Relaxed structures: Fm-3m Ir(100) on P42/nmc ZrO2(001)

9 cells of Ir(100) on 5 of ZrO2(001), with [01-1] along [120]; the film is strained by −1.1% and −1.1% in the plane and +0.9% along its normal. The learned potential PET-MAD placed the film on the substrate, for up to three pairs of terminations. DFT then relaxed up to 6 Å on each side of the interface, with the rest of the substrate held and the rest of the film rigid, and the same atoms of each slab alone.

The interface (Ir63O70Zr35), relaxed in r2SCAN+rVV10:
168
Lattice="3.5958 7.1917 0 -7.1917 3.5958 0 0 0 44.8" pbc="T T F"
O -5.412 3.603 6.976
O -1.817 3.603 6.976
O 1.779 3.603 6.976
O -1.817 7.199 6.976
O 1.779 7.199 6.976
Zr -1.815 1.804 7.924
Zr -5.41 5.4 7.924
Zr -1.815 5.4 7.924
Zr 1.781 5.4 7.924
Zr -1.815 8.995 7.924
O -3.612 1.808 8.861
O -0.016 1.808 8.861
O -3.612 5.404 8.861
O -0.016 5.404 8.861
O -3.612 9 8.861
O -5.41 3.605 9.593
O -1.815 3.605 9.593
O 1.781 3.605 9.593
O -1.815 7.201 9.593
O 1.781 7.201 9.593
Zr -3.615 3.597 10.564
Zr -0.019 3.597 10.564
Zr -3.615 7.193 10.564
Zr -0.019 7.193 10.564
Zr 3.577 7.193 10.564
O -0.006 1.799 11.569
O -3.602 5.395 11.569
O -0.006 5.395 11.569
O -3.602 8.991 11.569
O -0.006 8.991 11.569
O -5.395 3.596 12.174
O -1.799 3.596 12.174
O 1.796 3.596 12.174
O -1.8 7.192 12.174
O 1.796 7.192 12.174
Zr -1.798 1.798 13.183
Zr -5.394 5.394 13.183
Zr -1.798 5.394 13.183
Zr 1.798 5.394 13.183
Zr -1.798 8.99 13.183
O -3.596 1.798 14.224
O 0 1.798 14.224
O -3.596 5.394 14.224
O 0 5.394 14.224
O -3.596 8.99 14.224
O -5.394 3.596 14.743
O -1.798 3.596 14.743
O 1.798 3.596 14.743
O -1.798 7.192 14.743
O 1.798 7.192 14.743
Zr 0 0 15.784
Zr -3.596 3.596 15.784
Zr 0 3.596 15.784
Zr -3.596 7.192 15.784
Zr 0 7.192 15.784
O -3.596 1.798 16.825
O 0 1.798 16.825
O -3.596 5.394 16.825
O 0 5.394 16.825
O -3.596 8.99 16.825
O -5.394 3.596 17.343
O -1.798 3.596 17.343
O 1.798 3.596 17.343
O -1.798 7.192 17.343
O 1.798 7.192 17.343
Zr -1.798 1.798 18.384
Zr -5.394 5.394 18.384
Zr -1.798 5.394 18.384
Zr 1.798 5.394 18.384
Zr -1.798 8.99 18.384
O -0.002 1.799 19.418
O -3.601 5.399 19.396
O -0.002 5.393 19.419
O -3.594 8.983 19.398
O 0 8.982 19.416
O -5.393 3.595 19.938
O -1.809 3.597 19.979
O 1.791 3.593 19.983
O -1.796 7.195 19.98
O 1.805 7.187 19.984
Zr -7.167 3.598 20.987
Zr -3.618 3.603 20.993
Zr -0.026 3.594 21.006
Zr -3.596 7.199 20.966
Zr 0.019 7.199 21.006
O -3.578 1.816 22.009
O -0.062 1.785 22.012
O -3.539 5.408 21.958
O -0.024 5.395 22.017
O -3.675 8.989 21.964
O -5.41 3.604 22.524
O -1.757 7.23 22.648
O -1.708 3.604 22.66
O 1.709 3.563 22.651
O 1.645 7.185 22.671
Zr -1.83 1.8 23.637
Zr -5.498 5.37 23.601
Zr -1.813 5.413 23.567
Zr 1.749 5.378 23.575
Zr -1.764 9.02 23.591
O -0.016 1.038 24.391
O -3.646 2.541 24.394
O -3.621 5.374 24.402
O -3.633 8.988 24.409
O -0.035 5.387 24.688
Ir -4.256 2.946 26.299
Ir -0.676 4.085 26.256
Ir -6.618 4.231 26.302
Ir -3.036 5.408 26.321
Ir 0.593 6.686 26.26
Ir -4.242 8.962 26.322
Ir -1.839 1.79 26.429
Ir -5.451 6.596 26.377
Ir -1.823 7.773 26.377
Ir -0.037 2.419 28.225
Ir -2.431 3.622 28.216
Ir -4.846 4.769 28.209
Ir 1.165 4.8 28.211
Ir -1.249 5.974 28.21
Ir -3.638 7.184 28.22
Ir 2.348 7.152 28.217
Ir -0.048 8.355 28.226
Ir -2.428 9.6 28.21
Ir -1.841 1.791 30.153
Ir -4.237 2.993 30.159
Ir -6.635 4.184 30.159
Ir -0.646 4.185 30.164
Ir -3.041 5.39 30.164
Ir -5.438 6.582 30.163
Ir 0.561 6.589 30.164
Ir -1.839 7.787 30.163
Ir -4.236 8.979 30.164
Ir -0.043 2.391 32.112
Ir -2.44 3.589 32.112
Ir -4.837 4.788 32.112
Ir 1.156 4.788 32.112
Ir -1.241 5.987 32.112
Ir -3.639 7.185 32.112
Ir 2.354 7.185 32.112
Ir -0.043 8.384 32.112
Ir -2.44 9.582 32.112
Ir -1.841 1.79 34.057
Ir -4.238 2.988 34.057
Ir -6.635 4.187 34.057
Ir -0.642 4.187 34.057
Ir -3.039 5.385 34.057
Ir -5.437 6.584 34.057
Ir 0.556 6.584 34.057
Ir -1.841 7.783 34.057
Ir -4.238 8.981 34.057
Ir -0.042 2.387 35.997
Ir -2.439 3.586 35.997
Ir -4.836 4.785 35.997
Ir 1.157 4.785 35.997
Ir -1.24 5.983 35.997
Ir -3.638 7.182 35.997
Ir 2.355 7.182 35.997
Ir -0.042 8.38 35.997
Ir -2.439 9.579 35.997
Ir -1.837 1.787 37.844
Ir -4.235 2.986 37.844
Ir -6.632 4.184 37.844
Ir -0.639 4.184 37.844
Ir -3.036 5.383 37.844
Ir -5.433 6.582 37.844
Ir 0.56 6.582 37.844
Ir -1.837 7.78 37.844
Ir -4.235 8.979 37.844

The strained slab of Fm-3m Ir(100) alone (Ir63), relaxed in r2SCAN+rVV10:
63
Lattice="3.5958 7.1917 0 -7.1917 3.5958 0 0 0 25.6" pbc="T T F"
Ir -1.85 1.795 7.036
Ir -4.247 2.994 7.036
Ir -6.645 4.193 7.036
Ir -0.651 4.192 7.036
Ir -3.049 5.391 7.036
Ir -5.446 6.59 7.036
Ir 0.547 6.59 7.036
Ir -1.85 7.788 7.036
Ir -4.247 8.987 7.036
Ir -0.052 2.395 8.903
Ir -2.449 3.594 8.902
Ir -4.846 4.792 8.903
Ir 1.147 4.792 8.903
Ir -1.251 5.991 8.902
Ir -3.648 7.189 8.902
Ir 2.345 7.189 8.903
Ir -0.052 8.388 8.902
Ir -2.449 9.586 8.903
Ir -1.85 1.796 10.844
Ir -4.247 2.994 10.844
Ir -6.644 4.193 10.844
Ir -0.651 4.193 10.844
Ir -3.049 5.391 10.844
Ir -5.446 6.59 10.844
Ir 0.547 6.59 10.844
Ir -1.85 7.789 10.844
Ir -4.247 8.987 10.844
Ir -0.053 2.396 12.8
Ir -2.45 3.594 12.8
Ir -4.847 4.793 12.8
Ir 1.146 4.793 12.8
Ir -1.251 5.992 12.8
Ir -3.648 7.19 12.8
Ir 2.345 7.19 12.8
Ir -0.052 8.389 12.8
Ir -2.45 9.587 12.8
Ir -1.851 1.794 14.746
Ir -4.248 2.993 14.746
Ir -6.645 4.192 14.746
Ir -0.652 4.192 14.746
Ir -3.049 5.39 14.746
Ir -5.447 6.589 14.746
Ir 0.547 6.589 14.746
Ir -1.851 7.788 14.746
Ir -4.248 8.986 14.746
Ir -0.052 2.392 16.686
Ir -2.449 3.591 16.686
Ir -4.846 4.79 16.686
Ir 1.147 4.79 16.686
Ir -1.25 5.988 16.686
Ir -3.647 7.187 16.686
Ir 2.346 7.187 16.686
Ir -0.052 8.385 16.686
Ir -2.449 9.584 16.686
Ir -1.847 1.792 18.533
Ir -4.244 2.991 18.533
Ir -6.642 4.189 18.533
Ir -0.649 4.189 18.533
Ir -3.046 5.388 18.533
Ir -5.443 6.586 18.533
Ir 0.55 6.586 18.533
Ir -1.847 7.785 18.533
Ir -4.244 8.984 18.533
